Relaxed point defects in SnTe (Fm-3m)

Each is one defect in a periodic cell, named by the atoms that it adds and removes. Nearby atoms may have rearranged, and its site needn't be the most stable one. Unless it was free, the lattice is the bulk crystal's, which may come from another functional.

One Te vacancy (Sn32Te31), relaxed in r2SCAN+rVV10:
63
Lattice="0 12.6572 0 -12.6572 0 0 0 0 12.6572" pbc="T T T"
Te -0.035 3.134 0.038
Te -6.366 3.16 0.032
Sn -3.042 3.216 0.014
Te -9.503 6.297 0.032
Te -3.191 6.296 0.037
Te -6.368 9.472 0.037
Te -0.036 9.455 0.041
Sn -9.447 9.621 0.014
Te -9.529 12.628 0.038
Te -3.209 12.627 0.041
Sn -9.289 3.374 0.593
Sn -6.901 3.379 2.962
Sn -9.284 5.762 2.962
Sn -3.037 6.328 3.12
Sn -0.025 9.528 3.133
Sn -6.336 9.626 3.12
Sn -3.136 12.639 3.133
Te -3.05 3.117 3.216
Sn -0.106 3.172 3.168
Te -6.357 6.306 3.174
Te -0.03 6.298 3.201
Te -3.205 9.459 3.202
Te -9.546 9.614 3.216
Sn -9.492 12.557 3.168
Te -6.365 12.634 3.201
Te -0.063 12.6 3.208
Sn -12.627 0.036 6.306
Sn -6.295 0.063 6.28
Sn -12.6 6.369 6.28
Sn -6.294 6.37 6.279
Sn -3.134 9.53 6.313
Te -6.365 3.136 6.36
Te -0.065 3.128 6.396
Sn -9.497 3.167 6.442
Sn -3.14 3.203 6.359
Te -9.528 6.298 6.36
Te -3.208 6.293 6.362
Sn -9.461 9.523 6.359
Te -6.371 9.456 6.362
Te -0.043 9.455 6.369
Te -9.535 12.598 6.396
Te -3.209 12.621 6.369
Te -9.548 3.116 9.385
Sn -6.339 3.218 9.369
Sn -9.445 6.325 9.369
Sn -3.109 6.354 9.44
Sn -6.31 9.554 9.44
Sn -3.132 0.023 9.464
Te -3.206 3.129 9.532
Sn -0.027 3.205 9.472
Te -6.368 6.296 9.52
Te -0.036 6.292 9.537
Sn -12.641 9.532 9.464
Te -9.535 9.457 9.532
Te -3.204 9.46 9.528
Sn -9.459 12.636 9.472
Te -6.371 12.628 9.537
Te -0.042 12.621 9.538
Sn -12.604 0.059 12.629
Sn -6.296 0.06 12.629
Sn -12.604 6.367 12.629
Sn -6.254 6.41 12.589
Sn -3.11 9.553 12.638
